Relaxed structures: R-3m Bi4Te3(10-14) on Pnma GeSe(100)

1 cell of Bi4Te3(10-14) on 4 of GeSe(100), with [1-210] along [001]; the film is strained by +2.6% and +0.1% in the plane and −0.2% along its normal. The learned potential PET-MAD placed the film on the substrate, for up to three pairs of terminations. DFT then relaxed up to 6 Å on each side of the interface, with the rest of the substrate held and the rest of the film rigid, and the same atoms of each slab alone.

The interface (28 Bi, 40 Ge, 40 Se and 21 Te atoms), relaxed in r2SCAN+rVV10:
129
Lattice="0 4.5711 0 -15.1417 0 0 0 0 64.8" pbc="T T F"
Ge -12.308 2.819 6.73
Ge -8.523 2.819 6.73
Ge -4.737 2.819 6.73
Ge -0.952 2.819 6.73
Se -14.198 4.536 6.942
Se -10.413 4.536 6.942
Se -6.628 4.536 6.942
Se -2.842 4.536 6.942
Se -12.305 2.262 9.203
Se -8.519 2.262 9.203
Se -4.734 2.262 9.203
Se -0.948 2.262 9.203
Ge -14.198 0.552 9.419
Ge -10.412 0.552 9.419
Ge -6.627 0.552 9.419
Ge -2.841 0.552 9.419
Ge -12.303 4.04 12.247
Ge -8.517 4.04 12.247
Ge -4.732 4.04 12.247
Ge -0.946 4.04 12.247
Se -14.195 2.337 12.514
Se -10.41 2.337 12.514
Se -6.625 2.337 12.514
Se -2.839 2.337 12.514
Se -12.303 0.052 14.743
Se -8.517 0.052 14.743
Se -4.732 0.052 14.743
Se -0.946 0.052 14.743
Ge -14.195 1.754 15.011
Ge -10.41 1.754 15.011
Ge -6.625 1.754 15.011
Ge -2.839 1.754 15.011
Ge -12.303 2.817 17.699
Ge -8.517 2.817 17.699
Ge -4.732 2.817 17.699
Ge -0.946 2.817 17.699
Se -14.195 4.519 17.967
Se -10.41 4.519 17.967
Se -6.625 4.519 17.967
Se -2.839 4.519 17.967
Se -12.303 2.234 20.195
Se -8.517 2.234 20.195
Se -4.732 2.234 20.195
Se -0.946 2.234 20.195
Ge -14.195 0.531 20.463
Ge -10.41 0.531 20.463
Ge -6.625 0.531 20.463
Ge -2.839 0.531 20.463
Ge -12.303 4.04 23.151
Ge -8.517 4.04 23.151
Ge -4.732 4.04 23.151
Ge -0.946 4.04 23.151
Se -14.195 2.337 23.419
Se -10.41 2.337 23.419
Se -6.625 2.337 23.419
Se -2.839 2.337 23.419
Se -12.303 0.052 25.647
Se -8.517 0.052 25.647
Se -4.732 0.052 25.647
Se -0.946 0.052 25.647
Ge -14.195 1.754 25.915
Ge -10.41 1.754 25.915
Ge -6.625 1.754 25.915
Ge -2.839 1.754 25.915
Ge -12.269 2.84 28.432
Ge -8.411 2.766 28.69
Ge -0.903 2.775 28.734
Ge -4.646 2.769 28.822
Se -14.177 4.487 28.777
Se -10.311 4.477 28.862
Se -6.544 4.489 29.006
Se -2.787 4.499 29.009
Se -12.253 2.235 30.924
Se -8.456 2.234 31.212
Ge -10.384 0.607 31.3
Se -4.673 2.204 31.33
Se -0.846 2.224 31.273
Ge -14.075 0.502 31.373
Ge -6.573 0.491 31.476
Ge -2.741 0.503 31.506
Bi -11.155 3.556 33.79
Te -13.41 1.329 34.256
Bi -0.358 3.572 34.655
Te -2.746 1.624 35.1
Bi -4.945 3.742 35.759
Te -7.028 1.629 36.266
Bi -10.05 4.037 36.587
Bi -11.995 1.764 37.284
Te -14.949 3.896 37.544
Bi -1.802 1.622 38.129
Te -4.137 3.962 38.634
Bi -6.404 1.635 39.257
Te -8.424 3.947 39.886
Bi -11.361 1.678 40.238
Bi -13.312 3.96 40.871
Te -1.1 1.684 41.225
Bi -3.115 3.989 41.847
Te -5.42 1.676 42.366
Bi -7.717 3.921 42.876
Te -9.737 1.662 43.505
Bi -12.674 3.963 43.857
Bi -14.626 1.675 44.491
Te -2.413 3.969 44.844
Bi -4.428 1.704 45.467
Te -6.733 3.961 45.986
Bi -9.03 1.635 46.496
Te -11.05 3.947 47.125
Bi -13.987 1.678 47.477
Bi -0.797 3.96 48.111
Te -3.726 1.684 48.464
Bi -5.741 3.989 49.086
Te -8.046 1.676 49.606
Bi -10.343 3.921 50.116
Te -12.363 1.662 50.745
Bi -0.158 3.963 51.097
Bi -2.11 1.675 51.73
Te -5.039 3.969 52.084
Bi -7.054 1.704 52.706
Te -9.345 3.972 53.278
Bi -11.64 1.683 53.732
Te -13.684 3.967 54.292
Bi -1.281 1.681 54.626
Bi -3.142 3.969 55.477
Te -6.423 1.702 55.728
Bi -8.408 3.994 56.173
Te -10.824 1.686 56.885
Bi -12.904 3.979 57.123
Te -15.054 1.676 58.158
Bi -1.905 3.976 58.215

The strained slab of R-3m Bi4Te3(10-14) alone (28 Bi and 21 Te atoms), relaxed in r2SCAN+rVV10:
49
Lattice="0 4.5711 0 -15.1417 0 0 0 0 38.4" pbc="T T F"
Bi -11.17 3.677 6.953
Te -13.14 1.392 7.108
Bi -0.069 3.681 8.048
Te -2.172 1.397 8.283
Bi -4.53 3.67 9.009
Te -6.499 1.391 9.43
Bi -9.906 3.692 9.687
Bi -11.753 1.408 10.545
Te -14.501 3.684 10.881
Bi -1.395 1.4 11.444
Te -3.687 3.684 11.905
Bi -5.968 1.375 12.475
Te -7.988 3.687 13.104
Bi -10.925 1.417 13.456
Bi -12.876 3.7 14.09
Te -0.664 1.423 14.443
Bi -2.679 3.729 15.065
Te -4.984 1.415 15.585
Bi -7.281 3.661 16.095
Te -9.301 1.401 16.724
Bi -12.238 3.703 17.076
Bi -14.189 1.414 17.709
Te -1.977 3.709 18.063
Bi -3.992 1.443 18.685
Te -6.297 3.701 19.204
Bi -8.594 1.375 19.714
Te -10.614 3.687 20.343
Bi -13.55 1.417 20.695
Bi -0.361 3.7 21.329
Te -3.29 1.423 21.683
Bi -5.305 3.729 22.305
Te -7.61 1.415 22.824
Bi -9.907 3.661 23.334
Te -11.927 1.401 23.963
Bi -14.864 3.703 24.315
Bi -1.674 1.414 24.949
Te -4.603 3.709 25.302
Bi -6.618 1.443 25.924
Te -8.909 3.711 26.496
Bi -11.204 1.422 26.951
Te -13.248 3.707 27.511
Bi -0.845 1.421 27.845
Bi -2.706 3.708 28.696
Te -5.987 1.442 28.946
Bi -7.972 3.734 29.392
Te -10.388 1.425 30.103
Bi -12.468 3.718 30.341
Te -14.617 1.416 31.377
Bi -1.469 3.716 31.433
